Relaxed surfaces of Y2Mo4O15 (P21/c)

Miller indices refer to the conventional cell with roughly a = 6.8 Å, b = 9.6 Å, c = 10.5 Å, beta = 105.6°. A slab's termination, or an adsorbate's site, needn't be the most stable one. Unless it was free, the lattice is the bulk crystal's, which may come from another functional.

A (100) slab (16 Mo, 60 O and 8 Y atoms), relaxed in r2SCAN with the first 26 atoms held:
84
Lattice="9.6052 0 0 0 10.5873 0 0 0 28.455" pbc="T T F"
Y 9.384 1.639 12.325
Y 5.024 6.933 12.325
O 1.468 3.133 12.377
O 3.334 8.427 12.377
O 3.504 5.182 12.546
O 1.299 10.476 12.546
Mo 5.726 2.07 13.441
Mo 8.682 7.364 13.441
O 7.466 2.15 13.499
O 6.942 7.443 13.499
O 5.083 0.507 13.884
O 9.325 5.8 13.884
O 4.803 3.498 14.227
O 0 8.791 14.227
O 0.28 1.195 14.571
O 4.522 6.489 14.571
O 2.139 4.846 14.956
Mo 3.879 4.925 15.014
O 2.663 10.139 14.956
Mo 0.924 10.219 15.014
O 6.101 1.813 15.909
O 8.307 7.107 15.909
Y 4.581 0.062 16.13
O 8.137 3.862 16.078
Y 0.222 5.356 16.13
O 6.271 9.156 16.078
O 4.53 6.733 7.418
O 0.893 10.382 7.364
O 3.132 1.342 8.114
O 1.818 6.724 8.244
O 3.378 9.201 8.314
Mo 2.018 0.036 8.591
Mo 3.462 7.365 8.558
O 6.156 3.507 9.229
O 8.192 5.529 9.343
O 8.266 8.776 9.27
O 6.252 0.305 9.396
Y 4.669 1.896 9.581
Y 0.13 7.091 9.592
O 1.133 0.72 9.976
O 3.224 3.541 10.183
O 4.035 6.865 10.17
O 1.638 8.77 10.159
Mo 7.271 4.363 10.295
Mo 7.18 9.701 10.316
O 3.654 0.168 10.783
O 1.197 5.509 10.801
O 8.385 3.198 11.02
O 6.08 8.594 11.118
Mo 2.344 4.36 11.461
Mo 2.468 9.661 11.487
O 6.399 5.253 11.553
O 8.089 10.583 11.562
O 5.353 2.255 11.753
O 9.07 7.548 11.755
O 4.267 4.741 16.7
O 0.55 10.034 16.702
O 3.286 1.706 16.893
O 1.597 7.036 16.902
Mo 7.27 2.628 16.968
Mo 7.147 7.93 16.994
O 1.277 3.695 17.337
O 3.582 9.091 17.435
O 8.457 1.534 17.672
O 6 6.78 17.654
Mo 2.377 2.588 18.139
Mo 2.469 7.926 18.16
O 6.44 3.519 18.296
O 8.838 5.424 18.285
O 8.027 8.748 18.272
O 5.936 0.982 18.479
Y 4.933 5.199 18.863
Y 9.471 10.394 18.874
O 1.449 1.396 19.059
O 3.389 6.76 19.112
O 3.463 3.513 19.185
O 1.353 8.782 19.226
Mo 6.821 1.666 19.864
Mo 8.265 4.924 19.897
O 8.18 3.088 20.141
O 6.621 5.565 20.211
O 7.935 0.36 20.341
O 9.333 5.557 21.037
O 5.696 1.907 21.091

A (100) slab (16 Mo, 60 O and 8 Y atoms), relaxed in r2SCAN with the first 36 atoms held:
84
Lattice="9.6052 0 0 0 10.5873 0 0 0 29.251" pbc="T T F"
O 5.083 0.507 12.202
O 9.325 5.8 12.202
O 4.803 3.498 12.546
O 0 8.791 12.546
O 0.28 1.195 12.89
O 4.522 6.489 12.89
O 2.139 4.846 13.274
Mo 3.879 4.925 13.332
O 2.663 10.139 13.274
Mo 0.924 10.219 13.332
O 6.101 1.813 14.227
O 8.307 7.107 14.227
Y 4.581 0.062 14.448
O 8.137 3.862 14.396
Y 0.222 5.356 14.448
O 6.271 9.156 14.396
O 3.189 1.763 15.046
O 4.258 4.74 15.024
O 1.613 7.057 15.046
O 0.544 10.034 15.024
Mo 7.267 2.632 15.305
Mo 7.141 7.925 15.305
O 1.216 3.737 15.697
O 3.586 9.031 15.697
O 8.389 1.462 15.972
O 6.019 6.756 15.972
Mo 2.338 2.568 16.364
Mo 2.464 7.862 16.364
O 5.347 0.459 16.645
O 6.416 3.436 16.623
O 9.061 5.753 16.645
O 7.992 8.73 16.623
Y 5.024 5.137 17.221
Y 9.384 10.431 17.221
O 1.468 1.338 17.272
O 3.334 6.631 17.272
O 6.233 3.572 7.543
O 8.175 8.866 7.543
O 6.191 0.344 7.625
O 8.217 5.638 7.625
Y 4.853 1.993 8.282
O 3.248 3.532 8.28
Y 9.555 7.287 8.282
O 1.555 8.826 8.28
Mo 7.264 4.528 8.625
Mo 7.144 9.821 8.625
O 3.441 0.328 8.701
O 1.362 5.621 8.701
O 8.361 3.449 9.478
Mo 2.386 4.447 9.529
O 6.046 8.743 9.478
Mo 2.417 9.74 9.529
O 8.127 0.234 9.704
O 6.281 5.528 9.704
O 5.504 2.321 10.221
O 8.904 7.615 10.221
O 1.271 0.053 10.53
O 1.46 3.282 10.469
O 3.531 5.347 10.53
O 3.343 8.575 10.469
Y 9.373 1.816 10.817
Y 5.035 7.11 10.817
O 7.576 2.171 11.947
O 6.832 7.465 11.947
Mo 5.826 2.055 12.019
Mo 8.582 7.349 12.019
O 3.545 3.369 17.336
O 1.258 8.662 17.336
Mo 5.811 0.269 18.351
O 7.548 0.516 18.363
Mo 8.597 5.563 18.351
O 6.86 5.81 18.363
O 8.94 3.967 18.791
O 5.468 9.261 18.791
O 4.719 4.544 19.338
O 0.083 9.837 19.338
O 4.916 1.491 19.417
O 9.492 6.785 19.417
O 2.401 2.995 20.034
O 2.401 8.289 20.034
Mo 4.107 3.074 20.148
Mo 0.695 8.368 20.148
O 4.484 3.166 21.805
O 0.318 8.46 21.805

A (010) slab (16 Mo, 60 O and 8 Y atoms), relaxed in r2SCAN:
84
Lattice="6.8183 0 0 2.7887 10.2134 0 0 0 36.7161" pbc="T T F"
O 4.411 5.411 7.401
O 6.376 0.502 8.675
O 5.781 3.228 8.702
Mo 4.845 4.798 8.907
Mo 6.211 1.71 9.84
O 3.387 4.381 9.818
O 5.864 6.003 9.773
O 0.922 2.454 10.428
O 4.599 1.752 10.63
O 2.119 7.588 11.046
Y 6.728 7.445 11.16
O 4.797 8.529 11.245
O 6.719 0.236 11.335
Y 2.822 2.874 11.42
Mo 3.146 8.827 11.831
O 4.401 4.128 12.478
O 7.354 9.092 12.583
O 2.836 1.155 12.879
O 6.39 6.155 12.858
O 1.621 3.71 13.262
O 3.234 8.684 13.582
Mo 3.879 0.029 13.741
Mo 5.215 5.101 13.672
O 4.041 6.12 14.48
O 5.15 0.925 14.573
O 6.097 4.046 14.798
O 5.681 9.358 14.888
Mo 1.715 3.597 15.007
O 3.405 3.312 15.327
O 0.885 2.226 15.702
Y 4.012 8.076 15.674
O 8.197 5.18 15.964
O 8.548 8.181 16.066
Y 5.402 2.39 16.247
O 6.057 7.014 16.341
Mo 7.732 6.8 16.771
O 3.728 1.174 17.169
O 3.35 6.493 17.286
O 4.289 9.544 17.4
O 5.13 4.218 17.578
O 6.336 1.685 18.201
Mo 2.719 0.259 18.273
Mo 4.113 5.366 18.443
O 7.73 6.791 18.515
O 6.525 9.325 19.138
O 2.895 4.437 19.316
O 1.956 1.386 19.43
O 5.123 6.28 19.547
Mo 6.337 1.694 19.945
O 4.663 1.908 20.375
Y 6.797 7.497 20.469
O 7.153 3.074 20.65
O 6.803 0.073 20.752
Y 2.618 2.969 21.042
O 2.28 7.332 21.015
O 4.799 8.419 21.389
Mo 3.109 8.704 21.709
O 4.287 4.251 21.828
O 7.492 9.153 21.918
O 6.545 6.031 22.143
O 2.647 1.013 22.236
Mo 5.273 5.136 22.975
Mo 6.61 10.207 23.044
O 1.84 3.577 23.134
O 3.015 8.816 23.454
O 4.23 6.262 23.837
O 4.996 1.049 23.858
O 5.96 3.985 24.133
O 5.795 9.234 24.238
Mo 1.752 3.721 24.885
Y 4.216 7.98 25.296
O 8.114 5.342 25.381
O 3.403 3.422 25.472
Y 5.334 2.339 25.556
O 0.725 2.481 25.67
O 5.994 6.859 26.087
O 2.316 7.56 26.288
O 4.47 0.896 26.943
Mo 7.605 6.817 26.876
O 4.781 9.488 26.899
Mo 6.24 9.905 27.81
O 7.771 5.608 28.041
O 7.176 8.335 28.014
O 3.017 0.305 29.315

A (111) slab (24 Mo, 90 O and 12 Y atoms), relaxed in r2SCAN with the first 62 atoms held:
126
Lattice="11.7792 0 0 5.5609 12.8718 0 0 0 30.5187" pbc="T T F"
O 6.2 10.12 12.062
O 12.429 10.504 12.124
O 12.591 2.355 12.235
Mo 13.834 11.545 12.324
O 6.25 2.467 12.548
Mo 9.978 6.846 12.484
O 9.939 8.593 12.493
O 9.102 3.307 12.828
O 3.53 2.647 12.903
O 4.029 8.52 13.048
O 10.918 0.305 13.059
O 11.417 6.178 13.204
O 5.845 5.518 13.279
O 5.007 0.231 13.614
Mo 4.968 1.979 13.623
O 8.696 6.357 13.559
Mo 6.674 10.152 13.783
O 14.135 6.47 13.872
O 8.078 11.193 13.983
O 14.307 11.577 14.045
O 7.039 8.528 14.335
Mo 3.366 7.764 14.472
Mo 9.182 3.373 14.587
O 5.367 10.817 14.761
O 10.648 4.205 15.067
Y 6.906 6.39 15.097
O 9.197 1.719 15.187
O 7.755 4.226 15.238
Y 12.403 5.643 15.219
O 11.797 11.106 15.169
O 3.245 1.215 15.28
O 5.5 2.72 15.259
O 1.803 3.722 15.332
O 4.764 7.207 15.349
O 14.17 9.156 15.259
Y 15.937 12.67 15.3
Y 9.655 11.922 15.422
O 12.131 1.236 15.452
O 11.194 7.496 15.757
Mo 1.818 2.068 15.931
Mo 13.195 10.549 16.047
O 9.522 9.784 16.184
O 14.033 6.736 16.473
O 8.482 7.12 16.536
O 14.206 11.843 16.647
Mo 9.887 8.161 16.736
Mo 6.032 3.462 16.896
O 5.993 5.21 16.904
O 7.864 11.955 16.959
O 10.716 12.795 17.239
O 16.923 12.135 17.315
O 11.862 5.136 17.46
O 12.532 9.793 17.471
O 7.47 2.794 17.616
O 1.898 2.134 17.691
O 4.75 2.974 17.971
O 6.622 9.719 18.026
Mo 6.583 11.467 18.035
Mo 14.507 6.768 18.195
O 10.188 3.086 18.283
O 4.132 7.809 18.394
O 10.36 8.193 18.457
O 4.736 0.674 7.725
O 13.302 6.942 8.077
O 10.734 5.623 8.291
O 8.013 6.035 8.278
O 7.722 11.813 8.434
Mo 9.288 5.31 9.13
O 9.075 3.54 9.298
Mo 4.868 0.824 9.394
O 5.802 10.068 9.355
O 6.36 1.732 9.723
Mo 13.133 6.978 9.745
Mo 7.147 11.105 9.842
O 3.437 1.79 10.025
O 10.609 12.038 10.111
O 11.728 8.073 10.214
O 14.59 7.831 10.337
O 13.183 5.287 10.41
O 8.511 10.163 10.473
O 10.322 1.532 10.661
Y 10.706 9.931 10.831
O 6.516 12.645 10.813
Y 8.068 2.46 10.917
O 7.199 4.618 10.905
O 9.593 6.177 10.852
O 5.83 7.16 10.945
Y 4.565 9.002 10.876
O 4.306 4.711 10.991
Y 2.525 3.456 11.064
O 15.125 10.864 11.333
Mo 5.807 5.49 11.517
Mo 11.631 0.999 11.654
O 7.961 0.294 11.763
O 3.039 5.147 18.756
Mo 11.148 4.442 18.865
Mo 10.754 12.823 19.002
O 13.215 7.449 19.186
O 6.694 0.73 19.528
Y 8.475 1.985 19.454
O 3.801 0.823 19.614
Y 2.932 2.981 19.602
Y 11.996 9.311 19.643
O 10.731 11.153 19.573
O 10.045 5.668 19.706
Y 5.855 8.382 19.688
O 6.968 12.136 19.667
O 12.457 3.909 19.858
O 8.05 8.149 20.045
O 9.596 0.154 20.109
O 13.75 10.482 20.182
O 4.833 10.24 20.305
O 5.952 6.275 20.408
O 7.563 3.651 20.494
Mo 9.414 7.207 20.676
O 4.64 3.709 20.796
Mo 15.207 11.335 20.773
Mo 6.132 4.617 21.125
O 1.925 1.901 21.22
O 10.759 8.245 21.164
Mo 1.713 0.131 21.389
O 8.839 6.5 22.084
O 8.548 12.278 22.241
O 5.827 12.69 22.228
O 15.038 11.37 22.442
O 6.264 4.766 22.794

A (011) slab (16 Mo, 60 O and 8 Y atoms), relaxed in r2SCAN:
84
Lattice="6.8183 0 0 2.7887 14.0205 0 0 0 28.9761" pbc="T T F"
O 3.995 11.602 7.594
O 6.688 12.517 7.999
O 3.736 4.465 8.061
O 4.82 1.135 8.518
O 8.711 10.195 8.837
O 1.428 3.088 8.944
O 1.537 6.009 8.877
Mo 3.076 11.548 9.007
O 2.144 0.32 9.112
Mo 6.619 13.802 9.084
Mo 2.484 4.499 9.194
Y 8.115 8.153 9.159
O 5.904 8.525 9.156
O 9.107 13.148 9.269
Y 6.925 1.335 9.351
O 3.344 7.938 10.057
O 5.676 3.125 10.218
O 4.133 11.176 10.407
Mo 5.013 7.945 10.564
O 3.259 4.475 10.842
O 5.38 6.164 10.85
O 6.906 13.36 10.927
O 7.438 7.959 11.223
Mo 5.709 4.378 11.409
O 7.024 1.043 11.529
O 7.396 4.501 11.842
O 5.025 8.953 11.976
O 8.988 12.205 12.469
Y 4.153 10.995 12.63
Mo 7.312 12.679 12.601
Mo 8.281 7.995 12.82
O 4.847 13.217 12.754
Mo 1.255 0.774 12.926
O 2.434 2.077 12.941
O 4.895 3.925 12.885
O 2.532 6.605 12.91
O 2.423 9.447 12.92
O 6.455 11.192 12.976
Y 2.616 4.326 13.066
O 7.311 13.846 13.9
O 7.087 7.873 14.098
O 0.295 0.802 14.39
O 0.946 4.059 14.586
O 3.761 11.008 14.878
O 3.537 5.036 15.076
Y 5.443 0.535 15.91
O 5.625 2.784 16.035
Mo 6.804 4.087 16.05
O 4.393 7.69 16
O 3.164 0.936 16.092
O 8.425 9.434 16.056
O 8.315 12.276 16.066
O 6.001 5.665 16.222
Mo 2.567 10.887 16.156
Y 6.695 7.886 16.346
Mo 3.536 6.202 16.375
O 1.86 6.676 16.507
O 5.822 9.928 17
O 0.663 0.36 17.134
O 1.036 3.818 17.447
Mo 2.35 0.482 17.567
O 3.409 10.923 17.753
O 3.941 5.521 18.049
O 4.8 0.386 18.134
O 5.468 12.717 18.126
Mo 5.834 10.936 18.412
O 6.715 7.705 18.569
O 2.383 1.736 18.758
O 7.504 10.944 18.919
Y 1.134 3.526 19.625
O 1.741 5.734 19.708
Mo 5.575 0.362 19.783
O 4.944 10.357 19.821
Y 2.733 10.729 19.817
O 5.915 4.541 19.864
Mo 4.228 5.08 19.892
O 6.631 1.773 20.032
Mo 7.772 7.333 19.97
O 2.136 8.687 20.14
O 9.311 12.873 20.099
O 3.239 3.726 20.458
O 4.323 0.396 20.915
O 4.159 6.364 20.977
O 6.853 7.28 21.382
